Relaxed structures from a DFT study of a free-standing (100) film of 6 cation layers cut from antipolar orthorhombic (Pbca) HfO2; indexed on a 10.0 × 5.2 × 5.0 Å cell, 1×2 cell, bare

They can include metastable forms, forms that only their symmetry keeps from distorting, and reference structures, such as a clean host or a free molecule. Many lattices were held, and may come from another functional. Learned potentials proposed many of the starting structures, and made any amorphous part.

A film (24 Hf and 48 O atoms), relaxed in r2SCAN+rVV10:
72
Lattice="5.0416 0 0 0 10.4307 0 0 0 28.6" pbc="T T F"
O 2.043 3.393 7.023
O 4.564 4.427 7.023
O 2.043 8.61 7.03
O 4.564 9.64 7.03
Hf 3.704 2.944 8.004
Hf 1.183 4.875 8.005
Hf 3.702 8.16 8.013
Hf 1.182 10.089 8.013
O 2.493 1.193 8.82
O 5.01 1.406 8.825
O 2.489 6.413 8.824
O 5.013 6.627 8.821
O 0.036 3.894 9.427
O 2.557 3.925 9.428
O 0.033 9.108 9.439
O 2.554 9.142 9.439
Hf 3.793 0.226 10.264
Hf 1.275 2.374 10.252
Hf 3.796 5.445 10.252
Hf 1.272 7.594 10.264
O 0.64 0.647 11.198
O 3.159 1.949 11.198
O 0.639 5.87 11.197
O 3.161 7.172 11.198
O 0.669 3.248 12.003
O 3.19 4.571 12.003
O 0.652 8.46 12.036
O 3.172 9.79 12.036
Hf 3.826 2.796 12.941
Hf 1.306 5.024 12.941
Hf 3.792 8.016 12.96
Hf 1.271 10.234 12.96
O 0.006 1.248 13.843
O 2.526 6.571 13.843
O 2.522 1.353 13.875
O 0.001 6.466 13.875
O 2.543 3.846 14.311
O 0.023 3.973 14.311
O 2.498 9.055 14.37
O 5.019 9.196 14.37
Hf 3.725 0.204 15.244
Hf 1.204 7.615 15.244
Hf 1.246 2.436 15.252
Hf 3.767 5.383 15.252
O 4.392 1.957 16.139
O 1.871 5.862 16.139
O 1.836 0.674 16.179
O 4.357 7.146 16.179
O 2.01 3.251 16.972
O 4.531 4.568 16.972
O 1.222 8.509 17.116
O 3.742 9.741 17.116
Hf 3.893 2.803 17.923
Hf 1.373 5.016 17.923
Hf 4.376 7.995 18.013
Hf 1.855 10.255 18.014
O 0.306 1.148 18.479
O 2.827 6.671 18.479
O 2.877 1.381 19.21
O 0.179 3.68 19.239
O 2.7 4.139 19.238
O 0.356 6.438 19.21
O 3.116 9.098 19.513
O 0.595 9.152 19.513
Hf 4.479 0.337 20.022
Hf 1.959 7.482 20.022
Hf 1.571 2.95 20.719
Hf 4.091 4.869 20.719
O 0.584 1.259 21.268
O 3.104 6.56 21.269
O 3.292 3.29 21.577
O 0.771 4.528 21.577

A film (24 Hf and 48 O atoms), relaxed in r2SCAN+rVV10:
72
Lattice="5.0416 0 0 0 10.4307 0 0 0 28.6" pbc="T T F"
O 0.408 3.409 7.009
O 2.929 4.408 7.009
O 2.062 8.604 7.06
O 4.583 9.644 7.06
Hf 3.82 2.934 7.999
Hf 1.299 4.884 8
Hf 3.722 8.155 8.033
Hf 1.201 10.092 8.033
O 2.524 1.258 8.697
O 0.003 6.559 8.698
O 5.037 1.35 8.941
O 2.516 6.468 8.941
O 2.459 3.893 9.426
O 4.979 3.924 9.426
O 0.037 9.069 9.465
O 2.558 9.179 9.465
Hf 3.807 0.225 10.287
Hf 1.26 2.381 10.266
Hf 3.781 5.437 10.266
Hf 1.286 7.593 10.287
O 0.656 0.63 11.239
O 3.139 1.94 11.194
O 0.619 5.877 11.194
O 3.176 7.187 11.24
O 0.638 3.259 11.998
O 3.159 4.558 11.998
O 0.68 8.447 12.078
O 3.2 9.8 12.078
Hf 1.294 5.027 12.95
Hf 3.815 2.789 12.95
Hf 3.801 8.019 12.988
Hf 1.28 10.229 12.988
O 0.004 1.252 13.859
O 2.522 1.356 13.895
O 0.001 6.461 13.895
O 2.525 6.565 13.859
O 2.531 3.848 14.313
O 0.01 3.969 14.313
O 2.509 9.049 14.404
O 5.03 9.199 14.404
Hf 3.728 0.204 15.262
Hf 1.241 2.437 15.268
Hf 3.762 5.38 15.268
Hf 1.207 7.612 15.262
O 1.837 0.676 16.196
O 4.393 1.959 16.156
O 1.873 5.859 16.156
O 4.357 7.141 16.195
O 2.014 3.253 16.983
O 4.535 4.564 16.983
O 1.224 8.505 17.134
O 3.745 9.742 17.135
Hf 3.894 2.802 17.939
Hf 1.373 5.015 17.939
Hf 4.376 7.993 18.028
Hf 1.856 10.254 18.028
O 0.307 1.148 18.495
O 2.828 6.669 18.495
O 2.877 1.38 19.225
O 0.356 6.437 19.225
O 0.18 3.679 19.253
O 2.701 4.138 19.253
O 3.116 9.097 19.529
O 0.595 9.151 19.529
Hf 4.48 0.335 20.037
Hf 1.959 7.482 20.037
Hf 1.571 2.948 20.733
Hf 4.092 4.868 20.733
O 0.584 1.258 21.283
O 3.105 6.558 21.283
O 3.293 3.288 21.59
O 0.772 4.527 21.591

A film (24 Hf and 48 O atoms), relaxed in r2SCAN+rVV10:
72
Lattice="5.0416 0 0 0 10.4307 0 0 0 28.1" pbc="T T F"
O 2.042 3.389 6.985
O 4.563 4.424 6.985
O 2.042 8.604 6.985
O 4.563 9.64 6.985
Hf 3.704 2.942 7.966
Hf 1.183 4.872 7.966
Hf 3.704 8.157 7.966
Hf 1.183 10.087 7.966
O 2.492 1.192 8.778
O 5.013 1.406 8.778
O 2.492 6.407 8.778
O 5.013 6.622 8.778
O 0.036 3.89 9.39
O 2.556 3.923 9.391
O 0.036 9.106 9.39
O 2.556 9.138 9.391
Hf 3.796 0.226 10.212
Hf 1.275 2.373 10.212
Hf 3.796 5.441 10.212
Hf 1.275 7.588 10.212
O 0.641 0.647 11.152
O 3.162 1.951 11.152
O 0.641 5.863 11.152
O 3.162 7.166 11.152
O 0.663 3.241 11.973
O 3.184 4.573 11.973
O 0.663 8.456 11.973
O 3.184 9.789 11.973
Hf 3.808 2.799 12.903
Hf 1.288 5.015 12.903
Hf 3.808 8.015 12.903
Hf 1.288 10.231 12.903
O 5.03 1.238 13.813
O 2.509 1.362 13.813
O 5.03 6.453 13.813
O 2.509 6.577 13.813
O 2.529 3.845 14.287
O 0.008 3.969 14.287
O 2.529 9.061 14.287
O 0.008 9.185 14.287
Hf 3.75 0.192 15.196
Hf 1.229 2.407 15.197
Hf 3.75 5.407 15.196
Hf 1.229 7.623 15.197
O 1.854 0.634 16.127
O 4.375 1.966 16.127
O 1.854 5.849 16.127
O 4.375 7.182 16.127
O 1.876 3.256 16.948
O 4.396 4.559 16.948
O 1.876 8.471 16.948
O 4.396 9.775 16.948
Hf 3.763 2.834 17.888
Hf 1.242 4.981 17.888
Hf 3.763 8.049 17.888
Hf 1.242 10.196 17.888
O 2.481 1.284 18.709
O 5.002 1.316 18.71
O 2.481 6.499 18.709
O 5.002 6.532 18.71
O 0.025 3.8 19.321
O 2.545 4.015 19.322
O 0.025 9.016 19.322
O 2.545 9.23 19.322
Hf 3.855 0.335 20.134
Hf 1.334 2.265 20.134
Hf 3.855 5.55 20.134
Hf 1.334 7.48 20.134
O 0.475 0.782 21.114
O 2.996 1.817 21.115
O 0.475 5.997 21.114
O 2.996 7.033 21.115

A film (24 Hf and 48 O atoms), relaxed in r2SCAN+rVV10:
72
Lattice="5.0416 0 0 0 10.4307 0 0 0 28.2" pbc="T T F"
O 2.042 3.396 7.011
O 4.563 4.428 7.012
O 2.043 8.611 7.011
O 4.563 9.642 7.012
Hf 3.703 2.947 7.993
Hf 1.182 4.877 7.995
Hf 3.702 8.161 7.995
Hf 1.182 10.091 7.993
O 2.49 1.197 8.807
O 5.011 1.411 8.808
O 2.491 6.412 8.806
O 5.011 6.626 8.807
O 0.034 3.895 9.418
O 2.556 3.927 9.419
O 0.035 9.111 9.419
O 2.555 9.143 9.418
Hf 3.794 0.231 10.241
Hf 1.273 2.377 10.241
Hf 3.794 5.445 10.243
Hf 1.273 7.593 10.243
O 0.635 0.655 11.186
O 3.155 1.952 11.186
O 0.641 5.866 11.179
O 3.162 7.172 11.179
O 0.658 3.244 12.002
O 3.182 4.574 12.003
O 0.661 8.463 12.004
O 3.179 9.794 12.001
Hf 3.811 2.802 12.935
Hf 1.282 5.018 12.934
Hf 3.803 8.02 12.934
Hf 1.29 10.236 12.935
O 5.017 6.453 13.83
O 2.497 6.585 13.83
O 5.041 1.245 13.861
O 2.52 1.362 13.861
O 2.527 3.846 14.317
O 0.008 3.968 14.32
O 2.528 9.07 14.32
O 0.006 9.192 14.317
Hf 3.761 0.19 15.239
Hf 1.24 2.417 15.239
Hf 3.741 5.415 15.221
Hf 1.22 7.622 15.221
O 1.828 5.843 16.14
O 4.348 7.195 16.14
O 1.887 0.65 16.186
O 4.408 1.957 16.186
O 1.899 3.268 17.004
O 4.384 4.577 16.959
O 1.863 8.461 16.959
O 4.419 9.77 17.004
Hf 3.779 2.829 17.927
Hf 1.23 4.984 17.92
Hf 3.751 8.054 17.92
Hf 1.258 10.208 17.927
O 2.478 6.466 18.74
O 4.999 6.572 18.74
O 0.058 1.289 18.768
O 2.579 1.318 18.768
O 5.038 3.859 19.261
O 2.517 9.178 19.261
O 2.513 3.953 19.499
O 5.033 9.084 19.499
Hf 3.739 0.329 20.196
Hf 1.218 2.278 20.197
Hf 3.836 5.55 20.169
Hf 1.315 7.488 20.17
O 0.454 5.998 21.143
O 2.975 7.039 21.143
O 2.112 0.808 21.189
O 4.633 1.8 21.189

A film (24 Hf and 48 O atoms), relaxed in r2SCAN+rVV10:
72
Lattice="5.0416 0 0 0 10.4307 0 0 0 28.2" pbc="T T F"
O 0.411 3.411 6.995
O 2.931 4.406 6.995
O 2.064 8.601 7.042
O 4.585 9.645 7.043
Hf 3.824 2.934 7.986
Hf 1.303 4.883 7.988
Hf 3.725 8.154 8.015
Hf 1.205 10.092 8.013
O 2.529 1.258 8.685
O 0.008 6.558 8.683
O 0.004 1.352 8.923
O 2.524 6.463 8.922
O 2.463 3.893 9.416
O 4.983 3.922 9.415
O 0.041 9.07 9.444
O 2.562 9.177 9.444
Hf 3.811 0.228 10.262
Hf 1.262 2.382 10.255
Hf 3.783 5.433 10.257
Hf 1.29 7.589 10.264
O 0.654 0.637 11.227
O 3.14 1.942 11.182
O 0.625 5.87 11.174
O 3.182 7.184 11.219
O 0.632 3.252 11.996
O 3.156 4.559 11.998
O 0.695 8.449 12.044
O 3.212 9.803 12.042
Hf 3.804 2.794 12.945
Hf 1.275 5.02 12.943
Hf 3.816 8.021 12.961
Hf 1.304 10.228 12.962
O 2.5 6.577 13.846
O 0.002 1.247 13.877
O 2.524 1.362 13.881
O 5.022 6.446 13.85
O 2.52 3.846 14.319
O 0 3.961 14.323
O 0.022 9.193 14.35
O 2.544 9.062 14.354
Hf 3.74 5.411 15.238
Hf 1.228 7.618 15.239
Hf 3.769 0.188 15.257
Hf 1.24 2.415 15.255
O 1.888 0.649 16.202
O 4.412 1.956 16.204
O 1.832 5.837 16.158
O 4.35 7.19 16.156
O 1.904 3.266 17.018
O 4.39 4.571 16.973
O 1.862 8.455 16.981
O 4.419 9.769 17.025
Hf 3.782 2.826 17.945
Hf 1.233 4.98 17.938
Hf 3.754 8.05 17.936
Hf 1.261 10.206 17.943
O 0.061 1.286 18.785
O 2.581 1.315 18.784
O 2.482 6.462 18.757
O 5.002 6.569 18.756
O 5.04 3.856 19.277
O 2.52 9.175 19.278
O 2.515 3.95 19.516
O 5.036 9.081 19.517
Hf 3.741 0.325 20.212
Hf 1.22 2.274 20.214
Hf 3.839 5.547 20.187
Hf 1.318 7.485 20.185
O 2.113 0.803 21.205
O 4.633 1.797 21.205
O 0.459 5.994 21.158
O 2.979 7.038 21.159
